Relaxed surfaces of Y3AuO (Pnma)

Miller indices refer to the conventional cell with roughly a = 6.7 Å, b = 9.4 Å, c = 6.6 Å. A slab's termination, or an adsorbate's site, needn't be the most stable one. Unless it was free, the lattice is the bulk crystal's, which may come from another functional.

A (010) slab (8 Au, 8 O and 24 Y atoms), relaxed in r2SCAN+rVV10 with the first 26 atoms held:
40
Lattice="6.5424 0 0 0 6.7744 0 0 0 34.2269" pbc="T T F"
Y 1.389 1.949 11.921
Y 1.883 5.336 11.921
O 0 0 12.382
O 3.271 3.387 12.382
Y 4.66 1.439 12.843
Y 5.154 4.826 12.843
Y 0.637 0.129 14.748
Au 6.382 3.029 14.748
Y 2.634 3.516 14.748
Au 3.432 6.417 14.748
Y 4.66 1.439 16.652
Y 5.154 4.826 16.652
O 0 0 17.113
O 3.271 3.387 17.113
Y 1.389 1.949 17.575
Y 1.883 5.336 17.575
Au 3.111 0.358 19.479
Y 3.908 3.259 19.479
Au 0.161 3.745 19.479
Y 5.906 6.646 19.479
Y 1.389 1.949 21.384
Y 1.883 5.336 21.384
O 0 0 21.845
O 3.271 3.387 21.845
Y 4.66 1.439 22.306
Y 5.154 4.826 22.306
O 0.39 0.078 7.924
Y 1.321 1.942 8.205
Y 1.907 5.398 8.21
Y 5.822 6.61 9.821
Y 4.036 3.211 9.978
Au 3.077 0.406 10.143
Au 0.256 3.797 10.091
Au 6.348 2.981 24.084
Au 3.528 6.364 24.136
Y 0.765 0.176 24.249
Y 2.551 3.552 24.406
Y 4.592 1.445 26.022
Y 5.179 4.763 26.017
O 3.661 3.309 26.303

A (010) slab (8 Au, 8 O and 24 Y atoms), relaxed in r2SCAN+rVV10 with the first 20 atoms held:
40
Lattice="6.5424 0 0 0 6.7744 0 0 0 32.3222" pbc="T T F"
Y 1.389 1.949 12.382
Y 1.883 5.336 12.382
O 0 0 12.843
O 3.271 3.387 12.843
Y 4.66 1.439 13.304
Y 5.154 4.826 13.304
Y 0.637 0.129 15.209
Au 6.382 3.029 15.209
Y 2.634 3.516 15.209
Au 3.432 6.417 15.209
Y 4.66 1.439 17.113
Y 5.154 4.826 17.113
O 0 0 17.575
O 3.271 3.387 17.575
Y 1.389 1.949 18.036
Y 1.883 5.336 18.036
Au 3.111 0.358 19.94
Y 3.908 3.259 19.94
Au 0.161 3.745 19.94
Y 5.906 6.646 19.94
Y 4.583 1.349 7.749
Y 5.231 4.737 7.749
O 3.401 3.369 8.186
O 6.412 6.756 8.186
Y 1.327 1.963 8.46
Y 1.944 5.35 8.46
Au 3.072 0.386 10.423
Au 0.199 3.773 10.423
Y 3.905 3.27 10.495
Y 5.909 6.657 10.495
Y 1.493 1.87 21.919
Y 1.778 5.257 21.919
O 6.533 0.036 22.306
O 3.281 3.423 22.306
Y 4.792 1.613 22.685
Y 5.022 5.001 22.685
Au 0.129 3.287 24.179
Au 3.142 6.674 24.179
Y 0.382 0.078 24.724
Y 2.889 3.465 24.724

A (100) slab (8 Au, 8 O and 24 Y atoms), relaxed in r2SCAN+rVV10 with the first 16 atoms held:
40
Lattice="6.5424 0 0 0 9.4634 0 0 0 28.3387" pbc="T T F"
Au 6.382 7.098 12.118
Y 3.908 2.366 12.347
O 3.271 0 12.476
O 3.271 4.732 12.476
Y 2.634 7.098 12.604
Au 0.161 2.366 12.834
Y 5.154 5.193 13.914
Y 5.154 9.002 13.914
Y 1.883 0.461 14.424
Y 1.883 4.271 14.424
Au 3.432 7.098 15.505
Y 5.906 2.366 15.734
O 0 0 15.863
O 0 4.732 15.863
Y 0.637 7.098 15.992
Au 3.111 2.366 16.221
Y 2.158 0.217 7.927
Y 2.158 4.514 7.927
Y 6.026 2.366 8.895
O 0.117 0.077 9.154
O 0.117 4.655 9.154
Y 0.238 7.098 9.155
Au 3.042 7.098 9.199
Au 3.159 2.366 9.486
Y 4.625 5.098 10.477
Y 4.625 9.097 10.477
Y 1.347 0.403 11.101
Y 1.347 4.329 11.101
Y 4.618 5.134 17.238
Y 4.618 9.061 17.238
Y 1.354 0.366 17.861
Y 1.354 4.366 17.861
Au 6.431 7.098 18.853
Au 6.313 2.366 19.14
Y 3.509 2.366 19.183
O 3.389 4.809 19.184
O 3.389 9.386 19.184
Y 2.755 7.098 19.444
Y 5.429 4.949 20.412
Y 5.429 9.246 20.412

A (001) slab (8 Au, 8 O and 24 Y atoms), relaxed in r2SCAN+rVV10:
40
Lattice="6.7744 0 0 0 9.4634 0 0 0 27.8909" pbc="T T F"
Y 5.637 4.861 7.858
Y 5.637 9.334 7.858
Y 3.391 2.366 8.61
O 3.56 0.04 9.061
O 3.56 4.692 9.061
Au 0.061 7.098 9.108
Au 6.37 2.366 9.23
Y 3.217 7.098 9.313
Y 1.385 0.348 10.325
Y 1.385 4.384 10.325
Y 4.752 0.349 11.023
Y 4.752 4.383 11.023
Y 6.612 7.098 11.825
Au 2.954 2.366 12.122
O 6.764 4.751 12.348
Au 3.647 7.098 12.264
O 6.764 9.445 12.348
Y 0.117 2.366 12.929
Y 1.976 5.153 13.628
Y 1.976 9.042 13.628
Y 5.363 5.153 14.262
Y 5.363 9.042 14.262
Y 3.504 2.366 14.962
O 3.377 4.751 15.542
O 3.377 9.445 15.542
Au 0.26 7.098 15.627
Au 6.341 2.366 15.769
Y 3.225 7.098 16.066
Y 1.365 0.349 16.868
Y 1.365 4.383 16.868
Y 4.772 0.348 17.566
Y 4.772 4.384 17.566
Y 6.604 7.098 18.578
Au 2.983 2.366 18.661
O 0.173 0.04 18.83
O 0.173 4.692 18.83
Au 3.448 7.098 18.783
Y 0.004 2.366 19.281
Y 2.249 4.861 20.033
Y 2.249 9.334 20.033

A (120) slab (12 Au, 12 O and 36 Y atoms), relaxed in r2SCAN+rVV10 with the first 22 atoms held:
60
Lattice="6.5424 0 0 0 16.5266 0 0 0 26.4735" pbc="T T F"
Y 1.883 10.192 11.065
Y 5.154 9.246 11.529
Y 1.883 1.401 11.821
Au 6.382 6.683 12.062
Y 3.908 15.134 12.193
O 0 2.844 12.267
Y 2.634 7.081 12.341
O 0 11.108 12.267
Au 0.161 15.533 12.472
Y 4.66 4.288 12.713
Y 1.389 12.969 13.005
Y 4.66 12.023 13.469
Y 1.389 4.178 13.761
Au 3.432 9.46 14.002
Y 5.906 1.384 14.133
O 3.271 5.621 14.207
O 3.271 13.885 14.207
Y 0.637 9.858 14.28
Au 3.111 1.783 14.411
Y 5.154 7.065 14.652
Y 1.883 15.746 14.944
Y 5.154 14.8 15.408
Y 5.49 3.788 7.759
Y 1.434 12.379 7.975
Y 3.934 9.585 8.348
Y 2.689 1.584 8.435
Au 6.446 1.145 8.527
O 6.519 5.512 8.597
O 6.452 13.802 8.689
Y 4.715 15.227 8.706
Au 0.177 9.883 8.817
Y 1.413 7.266 8.909
Y 4.747 6.53 9.614
Y 1.352 15.206 9.82
Au 3.578 3.89 10.059
O 3.303 0.09 10.287
O 3.294 8.364 10.32
Y 5.758 12.382 10.315
Y 0.763 4.304 10.414
Au 2.954 12.82 10.436
Y 5.142 1.49 10.845
Y 1.871 6.976 15.628
Au 6.225 12.172 16.037
Y 4.034 4.162 16.059
O 0.022 0.102 16.153
O 0.031 8.376 16.187
Y 2.486 12.61 16.159
Au 0.307 4.576 16.414
Y 4.623 9.787 16.654
Y 1.475 1.935 16.86
Y 4.685 1.199 17.564
Au 3.449 15.109 17.656
Y 1.444 9.765 17.767
O 3.18 11.191 17.784
O 3.248 2.953 17.877
Au 3.174 7.321 17.946
Y 5.96 6.882 18.039
Y 0.663 15.407 18.125
Y 4.705 12.613 18.499
Y 2.219 4.677 18.715

A (101) slab (12 Au, 12 O and 36 Y atoms), relaxed in r2SCAN+rVV10 with the first 20 atoms held:
60
Lattice="9.4179 0 0 0 9.4634 0 0 0 27.9767" pbc="T T F"
Y 5.551 7.098 12.356
Y 7.544 0.461 12.549
Y 1.027 2.366 12.535
Y 7.544 4.271 12.549
O 0.492 0 12.903
O 5.201 0 12.903
O 0.492 4.732 12.903
O 5.201 4.732 12.903
Y 2.858 5.193 13.258
Y 9.375 7.098 13.272
Y 2.858 9.002 13.258
Y 4.851 2.366 13.451
Au 7.492 2.366 14.892
Au 2.56 2.366 15.124
Y 0.219 0.461 15.257
Y 0.219 4.271 15.257
Y 5.638 5.193 15.256
Y 5.638 9.002 15.256
Au 3.298 7.098 15.39
Au 7.783 7.098 15.621
Y 0.78 7.098 7.778
Y 2.694 0.526 7.875
Y 5.581 2.366 7.853
Y 2.694 4.206 7.875
O 5.031 0.039 8.296
O 5.031 4.692 8.296
O 0.395 4.79 8.278
O 0.395 9.405 8.278
Y 4.481 7.098 8.441
Y 7.417 5.207 8.459
Y 7.417 8.988 8.459
Y 9.332 2.366 8.604
Au 2.613 2.366 10.184
Au 7.149 2.366 10.402
Y 4.777 0.437 10.557
Y 4.777 4.295 10.557
Y 0.756 5.173 10.56
Y 0.756 9.022 10.56
Au 7.827 7.098 10.651
Au 2.923 7.098 10.855
Y 0.893 7.098 17.15
Y 5.621 2.366 17.167
Y 3.009 0.23 17.262
Y 3.009 4.502 17.262
O 5.388 0.019 17.592
O 0.659 4.736 17.614
O 5.388 4.712 17.592
O 0.659 9.459 17.614
Y 7.734 4.913 17.87
Y 7.734 9.282 17.87
Y 5.204 7.098 17.997
Y 0.557 2.366 18.105
Au 3.124 2.366 19.333
Au 2.895 7.098 19.437
Au 7.43 2.366 19.49
Au 8.013 7.098 19.609
Y 5.105 0.355 19.984
Y 5.105 4.376 19.984
Y 0.97 5.083 20.02
Y 0.97 9.112 20.02

A (121) slab (16 Au, 16 O and 48 Y atoms), relaxed in r2SCAN+rVV10 with the first 32 atoms held:
80
Lattice="9.4179 0 0 -0.328 13.3471 0 0 0 28.124" pbc="T T F"
Y 7.216 6.669 11.817
Au 7.164 3.666 12.135
Au 2.232 3.503 12.299
Y 7.075 12.842 12.32
O 0.328 0.073 12.394
O 5.037 0.073 12.394
O 0.164 6.746 12.394
O 4.873 6.746 12.394
Y 2.671 0.65 12.467
Au 7.514 9.989 12.488
Au 2.582 9.826 12.652
Y 2.53 6.823 12.97
Y -0.109 4.759 13.737
Y 5.223 8.81 13.674
Y 0.437 11.434 13.736
Y 5.572 2.01 13.801
Y 9.047 8.164 14.323
Y 5.31 5.414 14.387
Y 4.436 12.087 14.388
Y -0.022 1.364 14.45
Y 2.671 3.351 15.154
Au 2.619 0.347 15.472
Au 7.104 0.184 15.636
O 0.328 3.427 15.73
O 5.037 3.427 15.73
Y 2.53 9.524 15.657
O 0.164 10.101 15.73
O 4.873 10.101 15.73
Au 2.969 6.67 15.825
Y 7.216 10.678 15.804
Au 7.455 6.507 15.989
Y 7.403 3.504 16.307
Y 0.065 1.051 7.925
Y 4.623 5.794 7.862
Y -0.105 7.705 7.893
Y 4.768 12.424 7.891
Y 2.385 9.967 8.535
Y 2.574 3.048 8.978
O 0.167 3.112 9.104
O 4.817 3.679 9.118
Y 7.236 3.855 9.078
Au 6.944 6.822 9.078
Au 2.382 6.941 9.149
O 0.11 9.824 9.078
O 4.631 10.304 9.148
Au 2.773 0.154 9.229
Y 7.09 10.115 9.398
Au 7.102 13.16 9.378
Y 0.313 11.986 10.323
Y 5.276 1.508 10.364
Y 0.565 5.251 10.432
Y 4.544 8.211 10.391
Y 4.164 11.545 11.016
Y 9.327 1.996 11.088
Y 4.521 4.777 11.12
Y 0.431 8.684 11.059
Y 0.68 5.396 17.004
Y 5.292 8.177 17.036
Y 4.77 1.49 17.065
Y 0.709 11.976 17.108
Y 0.657 1.963 17.733
Y 4.636 4.923 17.692
Y -0.075 8.666 17.76
Y 4.56 11.535 17.801
Y 7.529 0.059 18.726
Au 7.189 10.361 18.746
Au 2.428 10.019 18.895
O 5.091 0.35 19.046
Au 2.819 3.233 18.975
Au 7.675 3.352 19.046
Y 7.383 6.319 19.046
O 0.384 6.495 19.006
O 5.034 7.061 19.02
O 0.242 13.216 18.976
Y 2.627 7.126 19.146
Y 2.816 0.206 19.589
Y 5.306 2.468 20.231
Y 5.136 9.123 20.199
Y 0.105 11.096 20.233
Y 0.578 4.38 20.262

A (021) slab (12 Au, 12 O and 36 Y atoms), relaxed in r2SCAN+rVV10:
60
Lattice="6.7744 0 0 0 16.1484 0 0 0 26.3444" pbc="T T F"
Y 2.011 2.018 7.83
Y 6.609 4.634 7.976
Y 5.368 1.482 8.114
O 3.378 0.206 8.589
Y 0.01 11.767 8.63
Au 3.826 4.048 8.672
Au 2.927 12.534 8.662
O 3.277 8.153 8.754
Y 1.365 15.012 8.791
Y 4.767 14.557 9.221
Y 1.454 7.33 9.447
Y 4.8 6.901 9.614
Y 3.576 10.027 9.701
Au 0.395 1.647 10.32
O 0.027 5.495 10.337
O 6.738 13.656 10.251
Au 6.447 9.507 10.385
Y 3.282 0.993 10.839
Y 1.93 4.167 10.812
Y 5.349 3.777 11.125
Y 1.946 12.771 11.383
Y 5.342 12.316 11.707
Y 6.67 15.494 11.911
Au 3.09 6.934 12.091
O 3.408 10.963 12.151
O 3.41 2.888 12.327
Au 3.798 14.809 12.376
Y 0.1 6.472 12.486
Y 1.496 9.573 12.546
Y 4.812 9.166 12.851
Y 1.425 2.048 13.493
Y 4.883 1.641 13.798
Y 3.487 4.742 13.859
O 0.022 8.326 14.018
Au 0.411 12.554 13.968
O 0.021 0.251 14.194
Au 6.477 4.28 14.254
Y 3.283 11.868 14.433
Y 1.954 15.046 14.637
Y 5.334 14.591 14.962
Y 1.962 7.437 15.219
Y 5.318 7.047 15.533
Y 6.669 10.221 15.506
Au 3.06 1.707 15.959
O 3.414 5.719 16.008
Au 3.783 9.568 16.024
O 3.351 13.706 16.094
Y 0.189 1.187 16.643
Y 1.413 4.313 16.731
Y 4.841 3.884 16.898
Y 1.379 12.806 17.124
O 6.664 3.061 17.59
Y 4.752 12.351 17.554
Au 0.439 7.166 17.672
Au 6.314 14.829 17.682
Y 3.397 15.596 17.715
O 6.765 11.008 17.756
Y 1.981 9.732 18.23
Y 3.222 6.58 18.368
Y 5.398 9.196 18.514

A (110) slab (8 Au, 8 O and 24 Y atoms), relaxed in r2SCAN+rVV10 with the first 17 atoms held:
40
Lattice="6.5424 0 0 0 11.6383 0 0 0 25.4157" pbc="T T F"
Au 6.382 3.783 10.589
Y 1.883 7.424 10.819
Y 5.906 9.735 10.775
Y 5.154 6.377 10.941
Y 2.634 4.066 10.985
Au 3.111 10.019 11.171
Y 1.389 0.855 11.356
O 3.271 2.067 12.257
O 0 7.887 12.257
Y 5.154 3.28 13.158
Au 3.432 5.755 13.343
Y 3.908 0.069 13.53
Y 1.389 9.396 13.573
Y 0.637 6.038 13.739
Y 4.66 8.349 13.695
Au 0.161 0.352 13.925
Y 1.883 2.827 14.11
Y 5.225 11.037 7.571
Y 1.256 5.571 7.995
Y 3.926 7.731 8.014
Y 4.497 4.323 8.133
Au 3.391 1.62 8.176
Y 0.606 2.136 8.199
Au 0.173 8.172 8.502
Y 1.89 10.565 8.55
O 6.496 0.093 9.559
O 3.258 5.938 9.551
Y 4.715 1.278 10.51
O 0.069 4.021 14.994
O 3.295 9.855 14.976
Au 6.401 7.66 15.941
Y 4.647 5.241 16.068
Y 6.014 1.939 16.385
Au 3.231 2.43 16.366
Y 2.686 7.984 16.5
Y 5.31 10.267 16.507
Y 1.986 11.415 16.454
Y 1.409 4.788 16.92
O 0.066 0.099 17.327
O 3.03 6.04 17.27

A (210) slab (16 Au, 16 O and 48 Y atoms), relaxed in r2SCAN+rVV10 with the first 28 atoms held:
80
Lattice="6.5424 0 0 0 20.1027 0 0 0 27.6608" pbc="T T F"
Y 0.637 9.009 11.757
Y 2.634 19.06 11.757
Y 5.154 1.192 12.349
Y 4.66 11.243 12.349
O 0 6.738 12.434
O 3.271 16.789 12.434
Y 1.883 2.232 12.518
Y 1.389 12.284 12.518
Y 5.906 4.467 13.11
Y 3.908 14.518 13.11
Au 3.111 4.631 13.568
Y 4.66 7.657 13.633
Au 0.161 14.682 13.568
Y 5.154 17.708 13.633
O 0 2.283 14.028
O 3.271 12.334 14.028
Y 1.389 6.96 14.424
Y 1.883 17.012 14.424
Au 6.382 9.986 14.489
Au 3.432 20.038 14.489
Y 0.637 0.099 14.947
Y 2.634 10.15 14.947
Y 4.66 2.334 15.538
Y 5.154 12.385 15.538
O 3.271 7.879 15.623
O 0 17.931 15.623
Y 1.389 3.374 15.707
Y 1.883 13.425 15.707
O 3.38 9.908 8.079
O 6.433 19.959 8.079
Y 1.103 4.931 8.249
Y 2.168 14.982 8.249
Y 3.012 7.838 8.387
Y 0.259 17.89 8.387
Au 0.296 7.796 8.91
Au 2.975 17.847 8.91
Y 4.574 0.171 9.086
Y 5.24 10.222 9.086
Y 1.267 1.02 9.25
O 3.118 5.518 9.32
Y 2.005 11.071 9.25
O 0.153 15.57 9.32
Y 3.792 3.396 9.909
Y 6.022 13.447 9.909
Au 0.104 3.459 10.429
Au 3.167 13.511 10.429
Y 5.093 6.423 10.484
Y 4.72 16.474 10.484
O 3.271 1.203 10.875
O 0 11.255 10.875
Y 1.871 5.918 11.253
Au 3.453 8.813 11.343
Y 1.4 15.969 11.253
Au 6.361 18.864 11.343
Y 3.907 5.612 16.389
Y 5.907 15.664 16.389
Au 0.21 5.795 16.818
Y 5.144 8.728 16.8
Au 3.061 15.847 16.818
Y 4.67 18.78 16.8
O 3.282 3.383 17.207
O 6.531 13.434 17.207
Au 6.431 1.063 17.629
Y 1.833 8.226 17.571
Au 3.382 11.115 17.629
Y 1.439 18.277 17.571
Y 2.725 1.195 18.181
Y 0.546 11.247 18.181
O 6.425 9.078 18.722
O 3.389 19.13 18.722
Y 5.276 3.46 18.754
Y 4.538 13.512 18.754
Y 2.035 4.446 19.017
Y 1.237 14.497 19.017
Au 3.53 6.872 19.232
Au 6.284 16.924 19.232
Y 6.241 6.842 19.643
Y 3.572 16.893 19.643
Y 4.39 9.691 19.84
Y 5.424 19.742 19.84
